Relaxed structures from a DFT study of interstitial H near the interface of amorphous Al2O3 on amorphous SiO2

They can include metastable forms and reference structures, such as a clean host or a free molecule. Learned potentials proposed many of the starting structures, and made any amorphous part.

A periodic cell (Al52HO148Si35, charge -1), relaxed in r2SCAN:
236
Lattice="11 0 0 0 11 0 0 0 24.3453" pbc="T T T"
Al 5.378 1.012 0.093
Al 2.5 2.905 0.073
O 0.958 2.045 0.233
Si 7.12 7.538 0.287
O 4.09 2.164 0.434
Si 8.818 5.229 0.443
O 3.08 6.104 0.372
O 2.337 10.537 0.624
Al 5.92 4.965 0.652
Al 0.744 0.358 0.775
Al 10.477 2.903 0.816
Al 9.931 7.75 1.134
O 9.496 1.549 1.186
O 7.568 4.449 1.162
O 8.174 8.404 1.242
O 6.082 6.707 1.276
O 2.023 8.192 1.529
Al 3.893 9.888 1.635
O 5.161 0.183 1.684
O 2.571 3.547 1.745
O 9.498 6.102 1.662
Al 2.441 6.501 1.931
O 5.35 4.121 2.045
Al 4.142 2.905 2.127
H 4.774 8.589 2.215
O 10.868 3.611 2.391
O 10.67 8.49 2.459
O 0.522 10.942 2.501
Al 8.501 1.364 2.57
O 1.186 5.626 2.816
Al 1.331 9.316 2.773
O 7.533 10.894 2.779
Al 7.781 9.185 2.869
Al 7.028 4.173 3.027
Al 10.284 5.203 2.996
Al 5.415 7.022 3.021
O 7.042 2.315 3.073
Al 1.5 3.766 3.136
Al 5.893 0.87 3.242
O 3.003 10.096 3.172
O 3.653 6.617 3.287
O 4.371 2.005 3.623
O 8.684 4.49 3.679
O 6.52 8.253 3.695
Al 0.288 0.924 3.939
O 6.177 5.576 3.93
O 9.585 1.462 3.978
O 1.558 2.104 3.961
O 8.84 8.717 4.175
Al 10.43 8.002 4.268
O 1.138 8.549 4.341
O 2.706 4.166 4.398
O 10.23 6.282 4.377
Al 3.772 10.375 4.714
O 5.507 10.809 4.65
Al 2.97 5.851 4.799
Al 3.091 2.435 4.984
Al 7.447 8.212 5.334
Al 9.358 2.444 5.44
Al 9.069 5.255 5.363
O 0.283 10.912 5.44
O 10.728 3.527 5.498
O 2.978 0.659 5.638
O 7.873 6.508 5.745
O 3.387 8.925 5.669
Al 6.099 5.899 5.759
O 4.293 5.668 5.881
Al 1.59 8.451 6.016
O 8.279 3.696 6.069
O 1.918 6.687 6.143
O 7.933 9.885 6.123
O 5.885 7.664 6.213
O 10.496 8.454 6.234
Al 6.49 10.974 6.204
Al 9.694 10.376 6.385
O 6.574 1.631 6.503
Al 1.592 0.24 6.615
O 9.474 1.206 6.679
O 3.4 3.041 6.709
O 10.081 5.631 6.882
Al 4.567 8.559 6.904
O 6.034 4.562 7.036
Al 10.806 4.071 7.143
Al 7.038 3.13 7.157
O 5.527 9.997 7.247
Al 4.285 4.55 7.311
O 1.66 9.648 7.436
Al 10.095 7.247 7.504
O 1.19 1.52 7.726
O 1.409 4.328 7.756
Al 1.875 6.01 7.818
O 10.037 10.475 8.165
Al 10.433 1.303 8.311
Al 2.394 2.879 8.266
O 9.99 3.08 8.397
O 3.528 5.885 8.386
O 0.58 7.059 8.504
O 8.867 8.019 8.545
O 3.943 8.761 8.579
O 8.293 5.42 8.842
O 7.201 3.047 8.974
O 4.164 3.611 9.011
Al 5.676 9.579 8.984
Al 2.389 9.425 9.059
Al 8.895 9.661 9.218
O 7.293 10.356 9.304
Al 8.797 3.899 9.435
Al 7.721 6.921 9.351
O 6.215 7.891 9.592
O 5.036 0.106 9.715
Al 5.741 3.602 9.861
O 1.848 2.767 9.969
O 2.409 10.894 10.012
O 10.802 1.015 10.171
Al 3.685 5.345 10.184
O 1.756 5.474 10.271
Al 0.715 6.906 10.288
O 1.887 8.264 10.386
Al 6.644 0.644 10.484
O 5.563 5.245 10.457
Al 1.54 1.26 10.824
O 9.482 9.853 10.829
O 8.267 1.227 10.901
O 9.723 4.074 10.926
O 7.78 6.794 11.125
O 4.01 6.901 11.14
Al 4.012 10.847 11.12
Si 9.618 0.402 11.19
O 5.845 2.389 11.167
Al 5.873 6.957 11.216
O 10.336 7.234 11.212
Al 1.479 3.966 11.327
Si 2.947 8.008 11.668
O 3.285 4.132 11.752
O 3.681 9.361 11.945
O 5.82 10.898 11.937
O 3.092 1.026 12.068
Si 9.044 7.07 12.142
O 0.902 2.35 12.226
O 7.541 3.964 12.281
Si 9.127 4.265 12.418
Si 6.386 2.939 12.645
O 10.127 0.613 12.715
O 0.872 4.939 12.676
O 2.027 7.362 12.812
O 6.022 7.728 12.81
O 9.221 5.74 13.047
O 8.595 8.244 13.162
Si 10.734 1.99 13.331
Si 3.668 3.994 13.343
O 5.272 3.829 13.414
Si 6.076 0.214 13.502
O 6.835 1.663 13.543
O 9.69 3.186 13.458
Si 1.639 5.98 13.602
Si 3.216 1.082 13.701
Si 7.095 8.386 13.81
O 3.069 2.655 14.067
O 3.046 5.282 14.114
O 6.869 9.985 14.145
O 4.627 0.465 14.184
O 2.083 0.149 14.378
O 0.686 6.463 14.794
O 0.127 1.705 14.867
O 7.088 7.693 15.279
Si 1.049 0.578 15.551
O 0.194 10.36 16.142
Si 10.998 6.492 16.229
O 9.796 5.418 16.404
O 10.388 7.958 16.543
O 1.918 1.222 16.733
Si 6.886 7.762 16.871
O 5.427 7.134 17.207
O 1.135 6.15 17.309
Si 10.717 9.339 17.303
O 7.092 9.334 17.367
O 8.199 1.105 17.602
O 7.837 6.677 17.61
O 1.545 3.58 17.726
Si 8.867 5.446 17.738
O 3.157 8.029 17.812
O 8.222 3.94 17.874
Si 1.825 2.046 18.097
O 9.456 9.905 18.122
Si 7.972 10.521 18.114
O 3.441 5.428 18.162
Si 4.218 6.867 18.216
Si 1.855 5.077 18.25
O 0.822 9.094 18.442
Si 8.056 2.467 18.55
O 3.23 1.939 18.897
Si 2.342 8.904 18.885
O 9.79 5.888 19
O 3.046 10.341 18.969
O 0.715 1.328 19.072
O 6.558 2.27 19.162
O 7.279 10.753 19.576
O 1.194 5.161 19.736
O 9.1 2.42 19.817
O 4.701 7.018 19.767
Si 3.388 0.635 19.853
Si 6.389 0.994 20.166
O 4.879 0.52 20.349
Si 10.733 5.631 20.291
O 2.438 8.128 20.3
Si 0.761 1.138 20.703
Si 3.765 7.507 21.008
O 2.305 0.768 21.073
Si 9.743 3.014 21.201
O 9.843 4.603 21.165
O 10.737 0.064 21.315
O 0.292 2.54 21.338
O 0.025 6.825 21.303
O 6.813 1.491 21.607
O 4.577 8.704 21.736
O 3.406 6.34 22.045
O 9.829 8.86 22.191
O 8.932 2.538 22.508
Si 0.024 7.819 22.556
Si 9.989 10.401 22.609
O 1.481 8.479 22.781
Si 7.793 1.44 22.872
O 8.518 10.996 22.876
Si 5.079 9.265 23.146
O 2.631 4.049 23.161
O 5.22 10.837 23.195
Si 3.539 5.368 23.345
O 5.117 4.984 23.513
O 6.456 8.492 23.565
O 7.992 6.358 23.91
O 10.629 7.243 24.012
O 10.824 10.447 23.986
O 6.927 1.753 24.188
O 9.901 4.247 24.215
Al 2.239 8.895 24.237
O 4.013 8.872 24.312

A periodic cell (Al52HO148Si35, charge -1), relaxed in r2SCAN:
236
Lattice="11 0 0 0 11 0 0 0 24.3453" pbc="T T T"
O 4.248 8.707 0.045
Al 5.366 0.902 0.146
Al 2.427 8.336 0.118
Al 2.559 2.908 0.153
Si 7.204 7.439 0.214
O 1.106 1.932 0.347
O 2.864 6.351 0.28
Si 9 5.207 0.439
O 4.125 2.122 0.501
Al 6.109 4.861 0.578
Al 1.001 0.177 0.742
Al 10.572 2.81 0.846
O 2.38 10.069 0.789
O 9.437 1.588 1.163
O 7.753 4.389 1.201
O 6.112 6.58 1.168
O 8.147 8.295 1.225
Al 10.233 7.771 1.254
O 1.19 7.844 1.539
O 5.133 0.061 1.723
O 9.699 6.075 1.664
O 2.687 3.642 1.791
Al 4.064 9.565 1.772
H 3.337 8.037 1.853
Al 2.371 6.499 2.022
O 5.499 4.116 2.054
Al 4.243 2.933 2.162
O 10.985 3.56 2.405
Al 8.508 1.265 2.542
O 0.619 10.952 2.481
O 5.681 8.566 2.746
O 10.3 8.784 2.679
Al 7.43 9.078 2.721
Al 1.213 9.266 2.812
O 7.506 10.827 2.768
Al 5.417 6.801 2.868
Al 7.165 4.108 2.986
Al 10.379 5.148 3.037
O 7.083 2.257 3.097
O 1.278 5.541 3.079
Al 5.921 0.807 3.22
Al 1.587 3.675 3.206
O 3.018 9.875 3.243
O 3.713 6.392 3.258
O 4.439 1.967 3.623
O 8.788 4.373 3.715
Al 0.311 0.905 3.914
O 6.378 5.669 3.927
O 9.589 1.377 3.956
O 1.664 1.997 3.951
O 8.211 8.329 4.09
O 10.126 6.319 4.322
Al 10.102 8.056 4.304
O 0.947 8.527 4.442
O 2.816 4.029 4.473
Al 3.827 10.3 4.708
O 5.529 10.811 4.676
Al 2.994 5.727 4.779
Al 3.182 2.322 5.004
Al 9.095 5.23 5.343
Al 9.38 2.412 5.375
O 10.857 3.335 5.411
O 0.232 10.901 5.443
O 3.521 8.809 5.639
O 3.005 0.546 5.661
O 4.369 5.715 5.849
Al 6.182 5.953 5.758
Al 7.817 8.242 5.803
Al 1.823 8.333 5.912
O 8.344 3.672 6.069
O 7.981 6.418 6.07
O 1.952 6.594 6.111
O 7.935 10.065 6.114
Al 6.46 0.045 6.219
O 6.053 7.738 6.163
O 9.793 8.399 6.151
Al 9.663 10.448 6.413
Al 1.567 0.158 6.583
O 6.51 1.679 6.635
O 9.469 1.261 6.711
O 3.522 2.958 6.727
O 10.274 5.495 6.719
Al 4.68 8.525 6.907
Al 10.952 3.941 7.019
O 6.076 4.613 7.044
Al 7.082 3.181 7.159
Al 4.311 4.566 7.28
O 1.639 9.508 7.334
O 5.564 9.999 7.261
Al 9.759 6.924 7.587
O 1.232 1.461 7.706
O 1.519 4.249 7.685
Al 1.803 5.969 7.811
Al 2.478 2.814 8.244
O 10.076 10.502 8.168
Al 10.467 1.328 8.31
O 3.499 5.902 8.343
O 10.102 3.125 8.376
O 0.418 6.975 8.447
O 8.716 8.134 8.504
O 3.958 8.768 8.545
O 8.688 5.709 8.762
O 7.335 3.304 8.97
O 4.219 3.66 9.011
Al 2.374 9.386 8.995
Al 5.666 9.628 8.998
Al 8.891 9.73 9.205
Al 8.954 4.059 9.343
O 7.28 10.411 9.323
Al 7.708 7.012 9.407
O 6.186 7.937 9.633
O 5.011 0.142 9.713
Al 5.808 3.669 9.845
O 1.894 2.734 9.938
O 2.376 10.858 9.963
Al 3.683 5.337 10.123
O 10.786 1.047 10.168
O 1.715 5.457 10.19
Al 0.642 6.88 10.219
O 1.855 8.214 10.299
O 5.599 5.307 10.413
Al 6.625 0.663 10.513
Al 1.533 1.244 10.8
O 9.481 9.878 10.819
O 8.249 1.238 10.936
O 9.738 4.157 10.901
O 5.879 2.422 11.118
O 7.754 6.761 11.142
O 3.972 6.873 11.122
Al 3.976 10.83 11.095
Si 9.61 0.424 11.197
Al 5.828 6.982 11.23
O 10.298 7.258 11.185
Al 1.481 3.962 11.277
Si 2.893 7.984 11.61
O 3.285 4.153 11.695
O 3.647 9.328 11.876
O 5.773 10.917 11.938
O 3.051 0.993 12.05
Si 9.031 7.084 12.145
O 0.902 2.365 12.191
O 7.552 3.994 12.266
Si 9.137 4.296 12.399
Si 6.394 2.969 12.615
O 0.866 4.943 12.621
O 10.146 0.621 12.712
O 1.967 7.375 12.766
O 5.994 7.764 12.806
O 9.229 5.762 13.053
O 8.567 8.268 13.14
Si 10.748 2.008 13.314
Si 3.66 4.024 13.29
O 9.695 3.197 13.415
O 5.266 3.866 13.354
Si 6.051 0.242 13.499
O 6.812 1.69 13.521
Si 1.606 5.988 13.566
Si 3.194 1.098 13.685
Si 7.073 8.418 13.805
O 3.066 2.681 14.007
O 3.032 5.309 14.057
O 6.859 10.02 14.128
O 4.605 0.491 14.179
O 2.071 0.184 14.392
O 0.65 6.444 14.765
O 0.131 1.745 14.855
O 7.069 7.731 15.269
Si 1.039 0.62 15.568
Si 10.963 6.532 16.205
O 0.195 10.397 16.153
O 9.767 5.457 16.413
O 10.35 8.007 16.473
O 1.892 1.273 16.751
Si 6.86 7.824 16.863
O 5.389 7.23 17.191
O 1.112 6.246 17.287
O 7.074 9.399 17.338
Si 10.69 9.358 17.289
O 8.182 1.167 17.62
O 1.63 3.681 17.631
O 7.793 6.723 17.596
Si 8.842 5.51 17.754
O 8.21 3.999 17.927
O 3.17 8.195 17.867
Si 1.863 2.16 18.081
O 9.434 9.948 18.093
Si 7.956 10.574 18.107
Si 1.832 5.168 18.226
O 3.405 5.565 18.169
Si 4.198 6.99 18.229
O 0.76 9.054 18.444
Si 8.038 2.516 18.592
O 3.285 2 18.842
O 9.769 6.017 18.985
Si 2.267 8.963 18.958
O 0.741 1.581 19.12
O 2.826 10.45 19.133
O 6.542 2.303 19.206
O 7.269 10.777 19.571
O 1.121 5.166 19.69
O 4.7 7.092 19.772
Si 3.362 0.757 19.89
O 9.073 2.448 19.86
Si 6.373 1.002 20.183
O 4.86 0.512 20.312
Si 10.687 5.695 20.287
O 2.395 8.122 20.335
Si 0.786 1.376 20.749
Si 3.745 7.52 21.024
O 2.35 1.093 21.13
O 9.707 4.702 21.111
Si 9.649 3.117 21.244
O 10.825 0.222 21.29
O 0.054 6.822 21.337
O 0.213 2.711 21.439
O 6.769 1.448 21.645
O 4.537 8.705 21.768
O 3.442 6.294 22.018
O 10.022 8.985 22.046
O 8.785 2.678 22.529
Si 0.045 7.843 22.586
Si 10.1 10.496 22.564
O 8.616 0.078 22.84
Si 7.774 1.455 22.898
O 1.544 8.292 22.976
Si 5.182 9.172 23.156
O 5.299 10.747 23.229
O 2.544 4.101 23.282
Si 3.467 5.412 23.378
O 6.576 8.347 23.411
O 4.995 4.939 23.649
O 7.989 6.159 23.886
O 10.347 7.313 23.938
O 10.917 10.534 23.938
O 6.888 1.712 24.22
O 10.084 4.2 24.236

A periodic cell (Al52HO148Si35, charge +1), relaxed in r2SCAN:
236
Lattice="11 0 0 0 11 0 0 0 24.3453" pbc="T T T"
Al 2.378 8.779 0.012
Al 5.341 0.899 0.128
O 4.403 2.357 0.104
H 5.437 5.666 0.081
Al 2.699 2.865 0.169
Si 7.151 7.325 0.167
O 2.985 6.156 0.317
O 4.203 8.68 0.258
O 1.159 1.989 0.368
Al 5.92 3.518 0.373
Si 8.854 5.073 0.367
O 2.6 10.447 0.667
Al 1.05 0.282 0.832
Al 10.588 2.807 0.806
O 7.599 4.217 1.018
O 6.051 6.573 1.096
O 9.458 1.579 1.158
Al 9.831 7.714 1.212
O 8.078 8.298 1.164
O 9.485 5.982 1.621
O 1.892 8.098 1.605
O 5.112 0.266 1.766
O 2.739 3.482 1.833
Al 4.153 9.758 1.796
Al 2.36 6.422 1.909
O 5.473 3.97 2.054
O 10.948 3.535 2.383
Al 8.539 1.282 2.556
O 10.517 8.521 2.572
O 0.707 10.893 2.553
Al 5.416 6.823 2.748
O 5.636 8.625 2.663
Al 7.374 9.129 2.705
O 7.499 10.861 2.719
Al 4.105 3.453 2.921
Al 7.146 4.155 2.884
Al 1.281 9.195 2.889
Al 10.298 5.125 2.963
O 1.255 5.517 2.956
O 7.125 2.287 3.087
O 3.684 6.507 3.144
Al 1.519 3.655 3.171
O 3.109 9.799 3.229
Al 5.919 0.928 3.284
O 8.738 4.392 3.64
O 6.301 5.668 3.816
O 4.495 2.031 3.855
Al 0.345 0.872 3.972
O 9.635 1.363 3.953
O 8.278 8.365 3.992
O 1.652 2.051 4.052
O 3.008 4.086 4.249
O 10.167 6.263 4.28
Al 10.157 7.992 4.289
O 0.966 8.52 4.503
O 5.549 10.787 4.649
Al 3.003 5.831 4.743
Al 3.869 10.221 4.747
Al 3.17 2.218 5.111
Al 9.119 5.192 5.315
Al 9.389 2.405 5.372
O 10.818 3.426 5.361
O 0.248 10.87 5.467
O 2.992 0.463 5.67
Al 6.186 5.953 5.681
Al 7.846 8.221 5.735
O 3.524 8.742 5.662
O 4.37 5.735 5.786
O 7.955 6.388 5.908
O 8.338 3.657 6.022
Al 1.821 8.298 5.991
O 1.941 6.548 6.109
O 6.067 7.742 6.099
O 9.784 8.357 6.115
O 7.951 10.05 6.056
Al 6.479 0.022 6.214
Al 9.661 10.444 6.415
Al 1.561 0.111 6.641
O 6.517 1.668 6.58
O 9.494 1.26 6.692
O 3.469 3.001 6.683
O 10.248 5.518 6.714
O 6.065 4.601 6.949
Al 4.707 8.479 6.933
Al 10.938 3.969 7.01
Al 7.076 3.176 7.121
O 5.569 9.98 7.24
Al 4.316 4.588 7.254
O 1.641 9.477 7.377
Al 9.785 6.934 7.621
O 1.243 1.47 7.689
O 1.51 4.245 7.669
Al 1.813 5.948 7.885
O 10.085 10.505 8.157
Al 10.477 1.338 8.319
Al 2.479 2.83 8.261
O 10.088 3.133 8.346
O 3.539 5.917 8.308
O 0.432 6.997 8.446
O 8.726 8.149 8.489
O 3.969 8.771 8.55
O 8.677 5.723 8.733
O 7.323 3.323 8.923
O 4.222 3.646 8.95
Al 2.4 9.392 9.04
Al 5.673 9.646 8.997
Al 8.897 9.741 9.209
Al 8.944 4.071 9.329
O 7.288 10.434 9.291
Al 7.712 7.029 9.401
O 6.192 7.952 9.609
O 5.019 0.163 9.696
Al 5.803 3.676 9.818
O 1.893 2.746 9.936
O 2.391 10.886 9.958
Al 3.701 5.366 10.123
O 1.736 5.477 10.102
O 10.803 1.06 10.158
Al 0.649 6.901 10.235
O 1.864 8.224 10.32
O 5.593 5.321 10.369
Al 6.637 0.689 10.494
Al 1.545 1.259 10.822
O 9.482 9.901 10.817
O 8.265 1.269 10.893
O 9.767 4.182 10.867
O 5.882 2.438 11.089
O 7.748 6.771 11.13
O 3.976 6.888 11.125
Al 4.003 10.866 11.102
Si 9.617 0.448 11.188
Al 5.835 7.001 11.223
O 10.28 7.284 11.154
Al 1.483 3.985 11.255
Si 2.912 8.009 11.63
O 3.29 4.184 11.658
O 3.679 9.35 11.852
O 5.789 10.95 11.922
O 3.043 0.997 12.067
Si 9.027 7.104 12.136
O 0.911 2.401 12.191
O 7.573 4.008 12.195
Si 9.155 4.317 12.368
O 0.878 5.026 12.548
Si 6.414 2.998 12.581
O 10.154 0.65 12.699
O 1.98 7.427 12.792
O 5.996 7.799 12.785
O 9.237 5.778 13.031
O 8.568 8.286 13.128
Si 10.754 2.032 13.313
O 5.289 3.911 13.303
Si 3.682 4.058 13.258
O 9.707 3.229 13.397
Si 6.077 0.278 13.485
O 6.838 1.726 13.49
Si 1.615 6.02 13.555
Si 3.216 1.134 13.703
Si 7.073 8.447 13.79
O 3.094 2.723 13.988
O 3.042 5.336 14.022
O 6.881 10.051 14.108
O 4.636 0.531 14.17
O 2.118 0.246 14.47
O 0.654 6.418 14.767
O 0.125 1.758 14.853
O 7.048 7.753 15.25
Si 1.036 0.66 15.606
Si 10.988 6.533 16.215
O 0.229 10.392 16.154
O 9.808 5.445 16.461
O 10.355 8.005 16.465
O 1.788 1.335 16.844
Si 6.878 7.864 16.845
O 5.411 7.301 17.236
O 1.159 6.286 17.291
O 7.101 9.442 17.299
Si 10.697 9.358 17.277
O 8.169 1.212 17.644
O 7.812 6.759 17.569
O 1.702 3.746 17.755
Si 8.849 5.547 17.771
O 3.229 8.332 17.947
O 8.194 4.045 17.988
O 9.454 9.99 18.076
Si 7.972 10.602 18.084
Si 1.857 2.21 18.175
Si 1.875 5.257 18.285
O 3.438 5.691 18.286
Si 4.242 7.111 18.297
O 0.739 9.016 18.456
Si 8.027 2.55 18.621
O 3.293 1.962 18.886
O 9.762 6.093 19.006
Si 2.221 8.966 19.03
O 0.748 1.69 19.268
O 6.554 2.307 19.295
O 2.665 10.457 19.387
O 7.274 10.761 19.556
O 1.143 5.3 19.745
O 9.086 2.481 19.879
O 4.763 7.242 19.851
Si 3.336 0.777 19.99
Si 6.362 0.952 20.182
O 4.848 0.462 20.335
Si 10.694 5.805 20.296
O 2.35 8.013 20.348
Si 0.805 1.407 20.879
O 9.776 4.764 21.121
Si 3.719 7.522 21.062
Si 9.614 3.197 21.243
O 2.39 1.234 21.255
O 10.969 0.131 21.402
O 10.983 6.938 21.383
O 0.085 2.636 21.639
O 6.737 1.282 21.698
O 3.566 6.23 22.036
O 4.3 8.737 21.964
O 9.904 9.019 22.315
O 8.556 2.923 22.449
Si 0.044 7.903 22.661
Si 10.169 10.553 22.698
Si 7.784 1.575 22.851
O 1.565 8.426 22.909
O 8.765 0.322 22.983
O 2.647 4.001 23.227
Si 5.133 9.075 23.275
Si 3.48 5.34 23.367
O 6.474 8.183 23.353
O 5.44 10.617 23.391
O 5.12 4.914 23.799
O 8.104 6.211 23.814
O 10.624 7.326 24.107
O 0.001 10.526 24.072
O 6.81 1.937 24.171
O 10.045 4.163 24.209

A periodic cell (Al52HO148Si35, charge +1), relaxed in r2SCAN:
236
Lattice="11 0 0 0 11 0 0 0 24.3453" pbc="T T T"
Al 5.439 1.021 0.102
O 0.92 2.062 0.211
O 3.811 8.96 0.231
Si 7 7.519 0.267
O 4.169 2.203 0.423
Si 8.786 5.256 0.374
O 2.928 5.855 0.469
Al 5.941 4.904 0.591
Al 10.486 2.945 0.791
O 2.278 10.845 0.75
H 2.781 4.941 0.914
Al 0.513 0.503 1.021
O 7.577 4.417 1.125
O 5.954 6.618 1.191
Al 9.809 7.816 1.193
O 8.045 8.383 1.212
O 9.745 1.427 1.303
O 1.731 8.295 1.52
O 2.597 3.604 1.622
O 9.444 6.108 1.619
Al 3.72 10.21 1.592
O 5.155 0.236 1.712
Al 2.298 6.703 1.969
Al 4.166 2.937 2.11
O 5.358 4.173 2.061
O 10.872 3.635 2.361
Al 8.553 1.281 2.598
O 10.468 8.562 2.591
O 1.149 5.647 2.738
O 0.495 10.96 2.714
Al 7.408 9.132 2.837
O 7.517 10.873 2.764
Al 10.266 5.233 2.932
Al 5.378 6.867 2.949
O 5.792 8.535 2.943
Al 1.179 9.325 2.929
O 7.094 2.314 2.985
Al 7.087 4.165 2.982
Al 1.524 3.793 3.064
Al 5.936 0.902 3.24
O 3.597 6.657 3.218
O 3.023 9.925 3.173
O 4.409 2.032 3.591
O 8.716 4.463 3.658
O 1.659 2.11 3.795
O 6.31 5.662 3.912
Al 0.282 1.067 4.109
O 9.516 1.399 4.056
O 8.362 8.375 4.079
O 2.74 4.188 4.318
O 10.197 6.276 4.32
Al 10.172 8.011 4.332
O 0.963 8.561 4.508
Al 3.843 10.332 4.675
O 5.537 10.87 4.654
Al 3.026 5.84 4.796
Al 3.122 2.416 4.929
Al 9.103 5.207 5.322
O 10.915 3.026 5.53
O 0.22 10.944 5.534
O 2.94 0.59 5.551
Al 9.329 2.29 5.567
O 3.546 8.843 5.603
O 4.398 5.742 5.817
Al 6.204 5.969 5.758
Al 7.876 8.228 5.802
O 7.996 6.402 6.006
Al 1.859 8.357 5.979
O 8.383 3.671 6.063
O 1.984 6.617 6.134
O 6.093 7.757 6.139
O 7.97 10.036 6.099
Al 6.511 0.048 6.201
O 9.833 8.345 6.172
O 6.599 1.709 6.49
Al 9.691 10.383 6.511
Al 1.603 0.174 6.62
O 3.493 3.013 6.612
O 10.309 5.418 6.675
O 9.396 1.164 6.884
Al 4.72 8.56 6.88
Al 10.989 3.866 7.043
O 6.092 4.614 6.998
Al 7.097 3.192 7.15
O 5.592 10.034 7.246
Al 4.33 4.553 7.253
O 1.698 9.529 7.354
Al 9.808 6.852 7.602
O 1.549 4.229 7.684
O 1.28 1.452 7.752
Al 1.836 5.938 7.861
O 10.174 10.413 8.239
Al 2.529 2.808 8.255
O 3.546 5.854 8.335
Al 10.513 1.275 8.398
O 10.13 3.082 8.401
O 0.441 6.946 8.44
O 8.766 8.091 8.504
O 3.997 8.759 8.512
O 8.716 5.661 8.722
O 7.342 3.285 8.946
O 4.256 3.551 8.915
Al 2.434 9.402 9.02
Al 5.723 9.608 8.99
Al 8.956 9.668 9.268
O 7.342 10.367 9.325
Al 8.975 4.019 9.356
Al 7.74 6.97 9.385
O 6.217 7.896 9.578
O 5.073 0.116 9.709
Al 5.803 3.622 9.826
O 1.921 2.738 9.945
O 2.444 10.878 9.964
Al 3.693 5.348 10.139
O 1.744 5.464 10.15
O 10.844 1.012 10.217
Al 0.664 6.888 10.226
O 1.88 8.22 10.287
O 5.584 5.27 10.369
Al 6.683 0.633 10.516
Al 1.595 1.248 10.831
O 8.304 1.226 10.923
O 9.796 4.151 10.892
O 9.512 9.857 10.885
O 5.91 2.392 11.104
O 7.763 6.714 11.117
O 3.989 6.882 11.097
Al 4.039 10.84 11.106
Si 9.652 0.406 11.243
Al 5.843 6.961 11.182
O 10.291 7.251 11.152
Al 1.495 3.963 11.267
Si 2.92 7.996 11.607
O 3.314 4.163 11.665
O 3.675 9.336 11.864
O 5.817 10.909 11.941
O 3.098 0.996 12.065
Si 9.035 7.066 12.129
O 0.944 2.373 12.205
O 7.598 3.97 12.208
Si 9.177 4.287 12.387
Si 6.441 2.956 12.593
O 0.896 4.968 12.591
O 5.986 7.789 12.722
O 10.179 0.631 12.755
O 1.982 7.388 12.751
O 9.254 5.753 13.04
O 8.555 8.24 13.123
Si 10.791 2.024 13.333
O 5.316 3.874 13.311
Si 3.71 4.04 13.263
O 9.729 3.206 13.421
Si 6.099 0.24 13.503
O 6.868 1.686 13.506
Si 1.644 5.995 13.551
Si 3.251 1.123 13.7
Si 7.05 8.396 13.757
O 3.12 2.708 14.001
O 3.081 5.33 14.019
O 6.881 9.995 14.125
O 4.662 0.513 14.187
O 2.142 0.227 14.445
O 0.697 6.421 14.765
O 0.19 1.789 14.875
O 6.954 7.627 15.178
Si 1.065 0.636 15.582
O 0.205 10.371 16.05
Si 0.001 6.496 16.198
O 9.82 5.397 16.403
O 10.382 7.968 16.473
Si 6.851 7.778 16.774
O 1.824 1.235 16.86
O 7.123 9.367 17.123
Si 10.705 9.365 17.21
O 1.15 6.228 17.291
O 5.407 7.262 17.29
O 7.805 6.68 17.484
O 8.104 1.162 17.552
Si 8.836 5.469 17.696
O 1.724 3.678 17.751
O 8.169 3.972 17.918
O 3.221 8.319 17.95
Si 7.937 10.533 17.938
O 9.44 9.978 17.986
Si 1.921 2.143 18.167
Si 1.877 5.197 18.271
O 3.43 5.654 18.277
Si 4.212 7.085 18.323
O 0.776 9.16 18.393
Si 8.061 2.475 18.567
O 3.378 1.936 18.855
O 9.738 6.004 18.945
Si 2.232 9.019 19.011
O 0.847 1.604 19.289
O 6.691 2.218 19.43
O 2.784 10.456 19.449
O 7.177 10.597 19.368
O 9.232 2.41 19.717
O 1.133 5.243 19.728
O 4.657 7.207 19.902
Si 3.436 0.806 20.015
Si 6.475 0.793 20.195
Si 10.664 5.726 20.235
O 2.246 8.052 20.321
O 4.925 0.529 20.45
Si 0.915 1.378 20.901
Si 9.613 3.101 21.141
O 9.78 4.672 21.068
Si 3.588 7.555 21.076
O 2.507 1.329 21.274
O 10.886 6.886 21.314
O 0.279 0.019 21.511
O 0.061 2.538 21.619
O 7.091 0.729 21.665
O 4.224 8.751 21.949
O 3.288 6.307 22.069
O 9.873 9.028 22.243
O 8.472 2.832 22.257
Si 10.953 7.839 22.585
Si 10.337 10.482 22.708
Si 7.904 1.437 22.833
O 1.456 8.379 22.881
O 9.163 0.473 23.125
O 2.586 3.949 23.13
Si 3.488 5.256 23.24
Si 4.841 9.27 23.314
O 5.013 10.839 23.306
O 5.036 4.92 23.505
O 6.235 8.473 23.611
O 7.863 6.331 23.87
O 10.442 7.296 24.026
O 7.005 1.67 24.149
O 9.839 4.219 24.162
O 0.121 10.241 24.166
Al 2.522 2.729 24.332
Al 1.871 9.248 24.304
